Relaxed structures: amorphous SiO2/HfO2 with an oxide layer of 75% Zr and 25% V

Each slab has the added oxide between SiO2 below and HfO2 above. Learned potentials melted, quenched and relaxed it. DFT then relaxed only its middle, for up to 12 steps.

A slab (Hf24O113Si24V2Zr6), relaxed in r2SCAN:
169
Lattice="10.5 0 0 0 10.5 0 0 0 29" pbc="T T F"
O 4.976 3.59 5.221
O 7.311 4.863 5.272
O 5.118 6.359 5.281
O 6.064 8.851 5.333
O 5.819 0.955 5.422
O 8.697 2.614 5.527
O 8.28 0.032 5.553
O 0.345 1.408 5.599
O 3.318 1.573 5.699
Si 5.746 4.946 5.737
O 3.46 8.271 5.936
Si 4.845 2.131 5.973
O 9.864 5.05 6.03
Si 5.002 7.804 6.011
Si 6.719 10.214 5.958
Si 9.296 1.217 6.103
Si 8.514 4.124 6.084
Si 1.825 1.175 6.277
O 1.703 10.051 6.282
O 1.164 7.209 6.488
Si 2.095 8.552 6.763
Si 0.31 5.913 7.062
O 5.679 4.941 7.37
O 5.481 2.404 7.483
O 1.847 2.175 7.565
O 7.958 3.794 7.581
O 5.318 7.782 7.611
O 6.62 9.999 7.595
O 9.252 0.925 7.732
O 1.253 4.799 7.794
Si 6.4 3.652 8.054
O 9.771 6.56 8.087
O 2.117 8.838 8.361
Si 1.799 3.466 8.543
Si 5.643 9.071 8.544
O 8.858 8.914 8.761
O 4.357 10.012 8.862
Si 8.97 0.042 9.072
O 3.284 3.761 9.133
Si 9.297 7.439 9.349
Si 2.948 9.596 9.497
O 5.942 3.914 9.59
O 0.896 2.846 9.75
O 7.656 0.547 9.909
O 4.135 6.081 9.938
O 2.288 0.474 9.964
Si 4.453 4.481 9.991
O 6.336 8.856 10.015
O 10.21 0.425 10.058
O 8.257 6.479 10.197
O 0.047 7.744 10.321
Si 0.991 1.344 10.394
O 3.231 8.539 10.673
Si 6.753 10.164 10.951
Si 3.431 6.984 11.105
O 1.952 6.399 11.476
O 5.437 0.293 11.608
O 4.41 4.128 11.584
Si 0.487 7.049 11.712
Si 8.32 5.956 11.774
O 1.248 1.572 11.969
O 9.919 5.903 12.106
O 7.812 4.447 12.238
O 7.741 9.944 12.274
O 4.341 6.951 12.407
O 7.497 7.033 12.619
O 0.407 8.207 12.839
O 3.64 2.133 13.143
Zr 4.194 0.037 13.202
V 4.357 3.618 13.234
O 7.723 1.965 13.365
O 2.672 9.3 13.389
Si 8.244 0.429 13.489
O 9.858 0.51 13.526
V 0.519 1.822 13.546
O 10.238 3.214 13.619
Si 7.589 3.581 13.6
O 5.966 3.63 14.02
Si 1.459 8.438 14.036
O 3.542 4.728 14.18
O 5.259 8.791 14.171
Zr 4.082 6.814 14.352
Hf 7.183 7.869 14.373
O 1.981 6.994 14.596
O 7.802 10.105 14.825
O 4.531 0.632 14.967
O 1.466 1.567 14.97
O 8.153 4.259 14.994
O 5.978 6.262 14.984
O 8.952 7.285 15.021
O 1.004 9.175 15.39
Zr 9.361 5.75 16.139
O 3.794 7.832 16.118
Hf 4.852 9.604 16.168
Zr 6.367 4.523 16.39
O 6.759 8.517 16.418
Zr 1.084 0.443 16.604
O 9.473 1.045 16.783
O 5.084 3.183 16.97
Hf 1.968 7.837 17.012
Hf 7.903 10.245 16.968
O 6.157 0.556 17.095
O 2.955 10.115 17.138
O 0.332 6.619 17.195
O 7.789 6.053 17.278
O 10.168 4.226 17.466
O 5.283 5.745 17.692
O 0.379 9.294 17.71
O 7.517 3.354 17.759
O 1.001 1.823 18.144
O 2.551 6.014 18.116
Hf 6.38 7.371 18.199
O 5.036 8.835 18.151
Hf 9.443 2.555 18.316
Hf 5.836 2.201 18.501
O 7.858 8.926 18.714
O 7.847 1.176 18.891
O 3.802 1.522 18.857
Hf 0.787 5.31 18.889
O 2.476 8.341 18.97
Zr 3.781 9.956 19.231
Hf 4.121 5.342 19.355
O 2.422 4.122 19.637
Hf 0.699 9.017 19.606
Hf 2.124 2.134 19.776
O 10.435 3.514 19.912
O 5.235 3.703 19.858
O 0.181 7.055 19.947
O 5.688 0.159 20.043
O 5.319 6.95 19.961
O 2.007 0.095 20.121
O 9.882 0.058 20.058
Hf 7.805 10.177 20.178
O 3.758 1.936 21.644
O 9.009 1.932 21.643
O 3.76 5.429 21.639
O 9.008 5.434 21.639
O 3.758 8.945 21.636
O 9.007 8.944 21.635
O 1.034 1.934 21.842
O 6.284 1.931 21.832
O 1.031 5.431 21.836
O 6.282 5.427 21.839
O 1.031 8.935 21.832
O 6.28 8.93 21.836
Hf 5.165 0.181 22.125
Hf 10.415 0.184 22.127
Hf 5.165 3.677 22.13
Hf 10.417 3.68 22.13
Hf 5.171 7.179 22.126
Hf 10.418 7.184 22.123
Hf 2.502 1.932 23.23
Hf 7.748 1.928 23.225
Hf 2.503 5.431 23.221
Hf 7.753 5.428 23.224
Hf 2.502 8.936 23.22
Hf 7.753 8.933 23.221
O 3.791 0.184 23.598
O 9.04 0.18 23.6
O 3.793 3.683 23.602
O 9.041 3.683 23.598
O 1.356 7.184 23.644
O 3.795 7.185 23.591
O 9.045 7.185 23.592
O 1.349 0.181 23.654
O 6.598 0.181 23.65
O 1.353 3.685 23.656
O 6.601 3.676 23.654
O 6.606 7.179 23.651

A slab (Hf24O113Si24V2Zr6), relaxed in r2SCAN:
169
Lattice="10.5 0 0 0 10.5 0 0 0 30" pbc="T T F"
O 4.485 0.013 5.062
O 4.401 7.62 5.125
O 4.502 2.638 5.608
O 2.312 8.982 5.702
Si 3.951 9.093 5.661
O 3.802 5.15 5.804
Si 5.057 1.201 6.059
O 6.688 1.162 6.224
O 2.048 3.235 6.436
Si 4.222 6.594 6.405
Si 3.596 3.694 6.452
O 0.42 6.954 6.839
Si 1.615 8.083 6.911
O 8.996 0.065 7.111
O 10.227 4.294 7.061
O 5.656 6.439 7.148
O 4.698 9.013 7.124
O 8.428 6.353 7.337
O 2.917 7.122 7.32
Si 7.608 0.792 7.54
Si 0.862 3.185 7.536
O 4.47 0.941 7.576
Si 9.959 5.845 7.578
O 0.477 1.61 7.719
O 0.916 9.347 7.712
Si 10.395 0.1 7.973
O 4.059 3.789 8
Si 6.963 6.134 8.04
O 6.933 4.547 8.33
Si 5.059 10.08 8.272
O 8.03 2.126 8.411
O 6.671 10.283 8.439
O 1.39 3.783 8.963
O 10.212 5.836 9.155
Si 7.221 3.228 9.265
O 6.958 7.054 9.359
Si 4.291 3.154 9.451
O 5.78 2.539 9.588
O 4.353 9.819 9.65
O 10.117 10.44 9.595
O 3.133 2.057 9.784
Si 0.84 4.998 9.925
O 1.937 6.08 10.339
O 8.144 3.381 10.578
O 4.285 4.338 10.58
O 8.571 8.692 10.721
Si 7.611 7.408 10.786
Si 9.519 9.953 11.041
O 3.424 8.009 11.112
Si 2.318 1.771 11.162
Si 3.878 9.555 11.151
O 0.73 1.968 11.307
O 0.103 4.535 11.343
O 8.606 6.24 11.298
O 2.711 0.218 11.54
O 8.527 0.638 11.6
Si 2.489 6.839 11.666
O 6.349 7.504 11.782
Zr 9.354 2.488 11.914
O 3.095 2.774 12.218
Si 3.921 4.203 12.157
Si 9.522 5.397 12.257
O 0.109 9.698 12.256
O 4.895 9.842 12.31
O 3.089 5.584 12.527
O 1.407 7.582 12.584
O 8.739 4.23 13.089
O 5.031 4.241 13.303
Si 6.413 7.825 13.379
Si 1.033 8.948 13.43
O 7.157 9.3 13.426
O 6.074 1.334 13.522
O 10.179 6.132 13.537
V 7.485 0.498 13.692
Zr 3.973 0.56 13.758
O 8.88 1.694 13.783
O 7.526 6.842 13.998
O 2.529 9.476 13.995
O 4.99 7.464 14.131
O 2.919 1.879 14.618
O 1.163 4.225 14.735
O 0.26 8.758 14.834
Hf 4.584 5.375 14.928
Hf 8.402 5.359 14.924
V 0.911 5.813 14.91
O 2.505 6.578 15.034
O 7.604 0.319 15.406
O 0.503 0.981 15.414
O 4.579 10.32 15.49
O 8.261 3.581 15.774
O 6.431 5.186 15.773
Zr 3.713 8.346 15.758
Zr 9.218 1.792 15.983
O 3.522 4.13 15.981
O 10.086 5.922 16.024
Zr 1.963 2.381 16.276
O 5.681 8.553 16.636
Hf 0.621 9.791 16.642
O 4.416 6.579 16.78
Zr 6.095 0.078 16.96
O 0.126 3.026 16.975
O 2.229 8.435 17.122
O 2.033 0.571 17.45
O 7.494 1.81 17.448
O 9.584 0.337 17.46
Hf 6.993 3.951 17.469
Si 5.789 7.205 17.699
O 5.242 3.165 17.842
O 7.447 7.211 17.849
Hf 3.821 4.573 18.024
O 1.812 5.383 17.983
O 10.213 8.273 17.965
O 2.658 2.855 18.21
O 4.764 0.266 18.409
O 8.588 4.286 18.544
O 5.77 5.605 18.479
O 7.243 9.77 18.508
Hf 1.256 7.23 18.736
Hf 0.11 4.076 18.758
O 5.035 7.985 18.991
Hf 8.463 1.014 19.139
Hf 3.056 1.117 19.233
Hf 8.565 8.177 19.179
O 10.46 5.894 19.683
O 9.784 2.322 19.784
O 3.801 5.093 20.049
O 6.701 1.389 20.094
Hf 5.808 9.897 20.112
O 9.223 9.902 20.152
O 1.308 3.663 20.388
Hf 5.207 6.518 20.434
O 1.258 8.145 20.421
O 1.627 0.775 20.602
O 4.061 2.377 20.612
O 6.806 8.173 20.725
O 3.999 10.283 20.834
O 9.192 7.431 21.052
Hf 0.33 2.211 21.545
Hf 2.99 3.943 21.591
O 3.978 7.398 21.6
Hf 10.463 5.805 21.849
Hf 10.349 9.14 21.834
Hf 5.665 2.122 21.886
O 6.388 5.871 21.922
O 6.491 0.131 22.049
O 1.946 5.501 22.194
Hf 2.85 0.41 22.429
O 10.039 3.835 22.475
Hf 7.712 7.453 22.511
O 9.998 0.667 22.572
O 2.097 2.338 22.601
O 4.731 3.962 22.703
O 1.564 9.465 22.733
O 7.519 2.542 22.767
O 0.478 7.376 22.981
Hf 2.569 7.534 22.984
O 8.654 9.133 23.128
O 8.775 5.875 23.217
O 4.566 1.153 23.253
Hf 8.288 0.791 23.687
Hf 5.373 5.675 23.726
O 3.686 9.267 23.685
Hf 5.605 9.718 23.666
O 6.171 7.746 23.837
Hf 8.412 3.918 23.902
O 3.619 6.407 24.229
O 6.758 4.677 24.7
O 9.01 2.262 24.806
O 6.846 0.099 24.857

A slab (Hf24O113Si24V2Zr6), relaxed in r2SCAN:
169
Lattice="10.5 0 0 0 10.5 0 0 0 29" pbc="T T F"
O 0.985 2.749 5.059
O 1.237 5.369 5.186
O 4.037 5.784 5.257
O 2.121 0.061 5.433
O 10.129 0.573 5.434
O 2.299 7.861 5.411
O 9.185 4.072 5.642
O 6.572 4.59 5.745
Si 2.515 6.272 5.734
O 8.583 8.67 5.739
Si 1.067 1.28 5.769
O 7.373 2.01 5.821
Si 0.334 4.105 5.757
O 6.233 7.219 5.805
Si 5.492 5.781 6.071
Si 7.741 3.559 6.273
Si 1.964 9.177 6.308
Si 9.562 9.841 6.347
O 6.373 9.893 6.278
Si 7.108 8.425 6.438
Si 7.122 0.737 6.837
O 0.416 9.106 6.858
O 1.441 1.63 7.337
O 8.574 0.166 7.364
O 0.587 4.054 7.357
O 2.531 6.176 7.352
O 5.068 5.57 7.631
O 2.905 9.26 7.634
O 7.752 3.458 7.929
O 3.155 3.699 7.902
O 7.347 8.009 7.997
O 6.284 1.317 8.093
Si 1.657 3.068 8.074
Si 3.575 5.255 8.186
Si 6.893 2.555 8.967
Si 2.716 9.164 9.223
O 1.261 3.27 9.632
O 5.767 3.536 9.567
Si 7.136 7.629 9.59
O 1.486 8.207 9.602
O 6.357 6.223 9.74
O 2.487 0.161 9.829
O 3.858 5.355 9.788
O 4.002 8.494 9.924
O 7.847 1.916 10.104
Si 5.426 5.001 10.179
O 0.677 5.908 10.269
O 8.522 7.335 10.389
O 6.406 8.807 10.448
Si 0.458 4.347 10.538
O 9.423 3.896 10.633
Si 1.228 7.324 10.928
Si 4.952 8.951 11.178
Si 2.978 0.531 11.329
Si 8.827 2.499 11.255
O 4.503 0.01 11.476
O 2.898 2.136 11.544
O 10.033 1.51 11.726
O 0.05 8.127 11.744
O 5.65 4.79 11.761
Si 9.063 7.514 11.905
O 2.42 7.126 11.968
O 1.058 4.154 12.074
O 1.952 10.391 12.423
O 7.986 2.822 12.576
Si 2.265 3.155 12.609
O 4.761 8.146 12.56
O 8.105 8.566 12.677
O 9.3 6.165 12.811
O 3.433 4.137 13.01
Si 4.988 4.485 13.165
Zr 0.453 0.755 13.334
O 6.595 0.219 13.533
O 1.426 2.46 13.805
Zr 3.343 7.263 13.788
Si 7.732 9.619 13.822
Zr 0.06 5.154 13.948
O 9.056 0.148 14.093
O 4.927 5.826 14.072
Zr 7.154 2.031 14.188
O 5.679 3.418 14.166
O 1.654 6.076 14.228
O 2.734 8.994 14.776
O 9.139 3.56 14.896
O 7.725 8.939 15.285
O 0.69 0.277 15.448
O 9.965 5.707 15.883
O 3.36 0.797 15.993
O 7.169 5.041 16.006
V 2.276 10.042 16.016
O 7.34 1.701 16.111
O 3.522 3.719 16.118
Zr 4.955 5.024 16.062
O 3.835 6.748 16.101
V 8.741 4.531 16.248
Zr 9.336 9.802 16.166
O 0.146 8.38 16.334
O 2.519 9.065 17.485
Hf 3.464 2.374 17.562
O 5.471 3.427 17.641
O 8.964 3.408 17.691
O 9.142 0.65 17.807
O 1.553 3.44 17.838
O 8.565 8.601 17.844
Hf 10.428 7.222 17.94
O 1.77 0.945 18.013
Hf 6.897 1.994 18.04
O 5.376 5.971 17.975
O 8.685 6.026 18.008
O 1.756 6.33 18.049
O 5.4 8.528 17.969
O 5.179 0.948 18.059
Hf 3.642 7.317 18.08
Hf 0.125 2.1 18.395
Hf 7.006 7.387 18.447
O 0.199 8.766 19.259
O 3.554 3.493 19.358
Hf 1.79 4.753 19.414
Hf 5.299 4.553 19.476
Hf 8.802 4.652 19.544
Hf 8.849 9.887 19.491
Hf 1.959 9.975 19.453
Hf 5.224 9.958 19.468
O 7.102 3.462 19.564
O 7.183 0.743 19.744
O 3.533 8.684 19.693
O 10.497 3.477 19.83
O 3.595 5.974 19.854
O 10.495 6.004 19.887
O 7.093 8.732 19.889
O 0.04 0.749 19.969
O 3.552 0.689 20.005
O 7.039 5.997 19.971
O 1.806 4.842 21.594
O 5.315 4.847 21.59
O 8.812 4.846 21.596
O 1.808 10.09 21.592
O 5.317 10.094 21.59
O 8.818 10.093 21.585
O 1.811 2.114 21.792
O 5.313 2.118 21.782
O 8.812 2.121 21.783
O 1.821 7.367 21.789
O 5.32 7.37 21.78
O 8.823 7.368 21.788
Hf 0.059 1 22.075
Hf 3.563 1.003 22.077
Hf 7.065 1.002 22.071
Hf 0.07 6.251 22.082
Hf 3.57 6.253 22.075
Hf 7.069 6.253 22.076
Hf 1.811 3.586 23.177
Hf 5.314 3.587 23.171
Hf 8.812 3.586 23.177
Hf 1.821 8.836 23.177
Hf 5.322 8.835 23.172
Hf 8.822 8.839 23.173
O 3.562 4.877 23.543
O 7.06 4.879 23.549
O 0.064 10.125 23.546
O 3.566 10.127 23.545
O 7.074 10.127 23.541
O 0.058 2.434 23.604
O 3.566 2.438 23.602
O 7.061 2.437 23.6
O 0.064 4.875 23.554
O 0.074 7.683 23.609
O 3.576 7.686 23.604
O 7.069 7.686 23.602

A slab (Hf24O113Si24V2Zr6), relaxed in r2SCAN:
169
Lattice="10.5 0 0 0 10.5 0 0 0 29" pbc="T T F"
O 5.09 1.649 5.08
O 2.459 2.173 5.095
O 3.092 10.142 5.062
O 7.808 2.2 5.345
O 2.63 7.328 5.369
Si 3.602 1.123 5.565
O 6.095 4.151 5.606
O 10.441 2.784 5.66
O 9.418 0.23 5.823
Si 6.279 2.517 5.797
O 2.141 4.635 5.753
O 0.182 6.115 5.815
Si 3.26 8.761 5.913
Si 1.507 3.139 5.992
Si 9.194 1.832 6.121
Si 1.749 6.162 6.145
O 4.846 8.746 6.136
O 8.343 5.433 6.252
O 9.32 8.074 6.38
Si 6.777 5.261 6.597
O 6.265 6.781 6.552
O 7.219 9.412 6.675
Si 9.443 6.507 6.751
Si 8.832 9.543 6.776
Si 6.088 8.315 7.042
O 3.617 1.126 7.196
O 6.202 2.205 7.396
O 2.619 8.9 7.39
O 1.699 2.822 7.587
O 8.988 1.961 7.746
O 1.749 6.509 7.753
O 6.53 4.688 8.097
Si 3.077 2.262 8.223
O 4.138 3.494 8.323
O 9.324 9.931 8.274
O 9.465 6.393 8.383
Si 5.746 3.326 8.474
Si 2.61 7.685 8.465
O 5.972 8.357 8.675
O 3.969 6.852 8.779
Si 9.486 0.908 8.93
O 0.535 0.932 9.412
O 2.908 1.721 9.736
O 1.618 8.133 9.683
Si 9.548 5.676 9.817
Si 5.02 7.675 9.758
O 6.065 3.061 10.03
O 9.252 4.117 9.995
O 8.642 1.201 10.261
O 8.327 6.516 10.463
Si 1.657 1.086 10.558
O 0.445 6.019 10.613
O 4.239 8.827 10.574
O 5.75 6.781 10.868
Si 0.997 7.476 11.053
Zr 8.486 2.836 11.345
O 2.144 10.214 11.255
Si 7.153 6.311 11.497
Si 5.853 3.47 11.604
Si 3.146 9.069 11.742
O 1.134 1.931 11.825
O 6.948 4.731 11.814
O 10.226 8.115 11.873
O 2.285 7.698 12.043
O 4.401 3.881 12.092
O 6.725 2.344 12.311
O 7.711 7.173 12.762
O 8.411 9.766 12.768
Si 8.959 8.242 12.864
O 9.464 3.188 12.976
O 3.907 9.56 13.094
O 2.065 4.088 13.411
Hf 0.688 2.575 13.63
V 3.696 4.155 13.76
O 4.095 5.786 13.945
O 4.562 2.505 14.254
O 9.317 8.167 14.493
Zr 8.387 10.427 14.609
Si 3.57 9.399 14.658
O 10.015 1.107 14.821
O 6.93 1.176 14.754
O 1.996 9.215 14.893
Si 5.949 2.379 15.088
O 6.832 3.788 15.067
O 1.898 1.826 15.196
O 1.457 6.581 15.303
O 4.441 8.128 15.289
O 7.022 9.094 15.483
O 0.188 3.675 15.55
O 4.164 0.055 15.696
O 3.53 4.188 15.689
Zr 3.297 6.283 15.835
O 8.637 5.572 16.127
Zr 8.32 7.691 16.273
Zr 3.413 2.166 16.455
V 7.724 4.12 16.52
Hf 0.367 5.383 16.516
Hf 0.17 1.876 16.589
O 5.431 2.296 16.626
Zr 1.099 8.793 16.605
Hf 5.483 9.331 16.747
O 9.235 9.672 16.72
O 8.678 2.81 16.986
O 10.168 7.286 17.104
O 1.46 0.19 17.218
O 2.948 7.965 17.276
O 2.195 5.412 17.401
O 6.593 7.664 17.465
O 1.692 2.741 17.7
O 6.666 4.615 17.736
O 6.743 0.255 17.801
O 3.768 1.209 18.545
O 10.468 5.205 18.603
Hf 8.583 10.24 18.558
O 10.089 1.011 18.676
O 1.013 8.456 18.763
O 4.855 9.202 18.817
O 3.925 4.1 19.028
O 8.701 8.255 19.067
Hf 1.735 0.911 19.162
Hf 1.982 4.391 19.152
Hf 3.103 8 19.277
Hf 5.555 0.881 19.431
O 4.715 6.664 19.44
Hf 10.352 7.081 19.384
Hf 5.711 4.587 19.544
Hf 6.41 7.844 19.512
O 6.431 2.635 19.852
O 1.904 6.337 20.02
O 1.809 2.639 20.133
O 7.166 6.078 20.082
O 2.482 9.783 20.103
O 7.044 9.854 20.078
O 0.529 0.935 21.68
O 5.779 0.93 21.692
O 0.524 4.431 21.68
O 5.774 4.425 21.694
O 0.526 7.933 21.682
O 5.775 7.921 21.693
O 3.058 0.93 21.876
O 8.307 0.928 21.885
O 3.054 4.434 21.878
O 8.301 4.425 21.893
O 3.056 7.932 21.878
O 8.304 7.927 21.889
Hf 1.941 2.681 22.159
Hf 7.19 2.675 22.18
Hf 1.94 6.182 22.162
Hf 7.19 6.176 22.18
Hf 1.941 9.682 22.162
Hf 7.193 9.677 22.176
Hf 4.524 0.928 23.273
Hf 9.782 0.929 23.271
Hf 4.523 4.429 23.274
Hf 9.781 4.426 23.272
Hf 4.523 7.928 23.274
Hf 9.78 7.928 23.272
O 0.577 2.681 23.637
O 0.576 6.179 23.638
O 0.575 9.684 23.637
O 5.819 9.678 23.643
O 3.377 2.681 23.689
O 5.82 2.675 23.652
O 8.634 2.675 23.705
O 3.377 6.183 23.693
O 5.821 6.174 23.653
O 8.636 6.179 23.702
O 3.377 9.68 23.696
O 8.634 9.68 23.702

A slab (Hf24O113Si24V2Zr6), relaxed in r2SCAN:
169
Lattice="10.5 0 0 0 10.5 0 0 0 29" pbc="T T F"
O 4.387 8.602 5.004
O 2.157 7.042 5.144
O 7.006 9.18 5.169
O 1.742 9.541 5.222
O 4.971 0.527 5.414
O 9.665 8.575 5.432
Si 2.89 8.423 5.58
Si 5.517 9.542 5.721
O 10.315 5.756 5.824
O 5.868 2.868 5.859
O 2.182 4.626 5.884
O 7.888 6.806 5.928
O 10.125 0.453 5.952
O 8.047 4.34 6.028
Si 8.16 8.385 6.003
Si 0.329 9.527 6.042
Si 1.388 6 6.121
O 3.144 2.26 6.167
Si 4.702 1.822 6.325
O 0.4 2.81 6.343
Si 8.85 5.644 6.493
Si 1.938 3.24 6.647
Si 7.188 3.207 6.75
Si 9.874 1.693 6.924
O 8.286 2.009 6.906
O 3.113 8.473 7.197
O 5.635 9.435 7.334
O 8.072 8.752 7.597
O 0.643 9.047 7.58
O 1.496 6.551 7.653
O 4.987 1.571 7.918
O 8.966 5.626 8.116
Si 1.843 8.073 8.121
O 1.97 3.516 8.232
O 6.578 3.609 8.22
O 10.328 1.296 8.408
Si 6.776 9.222 8.461
Si 5.576 2.612 9.054
O 6.217 7.93 9.312
Si 2.616 2.902 9.575
O 4.186 3.176 9.648
Si 9.156 6.142 9.638
O 2.241 8.27 9.647
O 7.173 10.318 9.556
O 1.988 1.409 9.839
Si 0.366 1.135 9.895
O 9.926 7.58 9.906
O 6.356 2.033 10.34
O 10.059 4.936 10.264
O 10.354 10.191 10.338
O 7.774 6.17 10.436
Si 6.331 6.909 10.56
O 2.05 3.828 10.748
O 5.185 5.779 10.759
Si 6.507 0.509 10.903
O 10.238 2.221 10.96
Si 10.097 8.767 11.037
Si 0.906 4.854 11.09
O 1.531 6.289 11.176
Si 2.143 7.761 11.169
O 5.041 10.372 11.216
O 3.545 7.732 11.899
O 1.034 8.687 11.918
O 6.162 7.667 12.009
O 8.952 8.69 12.104
O 7.334 0.327 12.278
Si 10.495 2.545 12.521
O 0.506 4.208 12.626
Hf 4.576 5.982 12.678
Zr 4.853 9.153 12.77
O 1.152 1.609 13.086
O 9.126 2.508 13.342
O 2.773 5.388 13.298
O 5.565 4.332 13.419
Zr 8.205 9.583 13.742
O 3.196 9.715 13.673
Si 1.325 5.16 13.936
Zr 1.436 10.378 14.016
O 0.289 6.368 14.12
O 4.909 7.209 14.217
O 6.037 9.57 14.432
O 10.106 9.735 14.535
O 7.959 7.809 14.675
O 4.772 1.945 14.798
V 5.663 3.367 14.807
Si 8.841 2.878 14.916
O 7.222 2.512 15.142
O 8.901 4.464 15.082
O 1.425 4.217 15.209
Hf 9.211 6.354 15.454
O 8.031 0.104 15.651
Hf 6.066 7.763 15.732
O 9.832 2.011 15.8
Zr 6.088 0.613 15.887
O 1.53 0.166 15.983
O 5.334 4.238 16.194
O 7.263 6.269 16.431
Hf 9.874 0.18 16.674
O 4.175 10.316 16.733
O 10.41 6.278 16.988
Hf 1.452 4.5 17.178
O 4.8 6.966 17.221
O 6.411 9.206 17.223
V 2.511 10.353 17.565
O 6.083 1.443 17.692
O 9.389 8.775 17.684
O 3.072 3.504 17.77
Hf 5.991 5.41 17.768
O 2.414 8.723 17.864
O 0.206 3.363 18.079
O 0.888 0.479 18.27
O 8.989 1.131 18.304
O 2.024 6.049 18.276
O 7.244 3.98 18.628
Hf 5.148 10.176 18.67
O 3.362 0.594 18.937
Hf 0.273 7.235 18.882
Hf 7.791 8.598 18.948
O 7.19 6.575 19.093
Zr 3.563 7.108 19.109
Hf 7.344 1.894 19.245
O 4.56 5.28 19.32
Hf 0.187 2.025 19.407
O 9.909 5.606 19.539
O 6.969 10.396 19.548
Zr 3.753 3.343 19.596
O 5.111 8.408 19.608
Hf 8.167 5.054 20.047
O 5.503 2.458 20.134
O 1.902 7.685 20.129
O 9.225 8.045 20.14
O 1.959 2.675 20.194
O 8.938 2.87 20.217
O 0.285 4.103 21.831
O 3.786 4.104 21.833
O 7.288 4.1 21.832
O 3.793 9.349 21.828
O 0.294 9.354 21.827
O 7.287 9.352 21.83
O 0.286 1.577 22.025
O 3.789 1.575 22.018
O 7.284 1.575 22.023
O 0.283 6.826 22.026
O 3.787 6.824 22.029
O 7.291 6.822 22.02
Hf 2.037 2.693 22.311
Hf 5.536 2.695 22.313
Hf 9.035 2.692 22.314
Hf 2.036 7.94 22.311
Hf 5.54 7.94 22.312
Hf 9.036 7.942 22.311
Hf 0.288 0.105 23.412
Hf 3.789 0.105 23.41
Hf 7.285 0.107 23.414
Hf 0.282 5.355 23.417
Hf 3.784 5.354 23.418
Hf 7.287 5.356 23.415
O 2.041 1.251 23.835
O 5.534 1.255 23.841
O 9.034 1.255 23.84
O 2.034 4.059 23.787
O 5.533 4.062 23.788
O 9.034 4.062 23.787
O 2.03 6.501 23.841
O 5.539 6.503 23.839
O 9.033 6.507 23.846
O 2.041 9.309 23.782
O 5.54 9.312 23.785
O 9.04 9.315 23.779
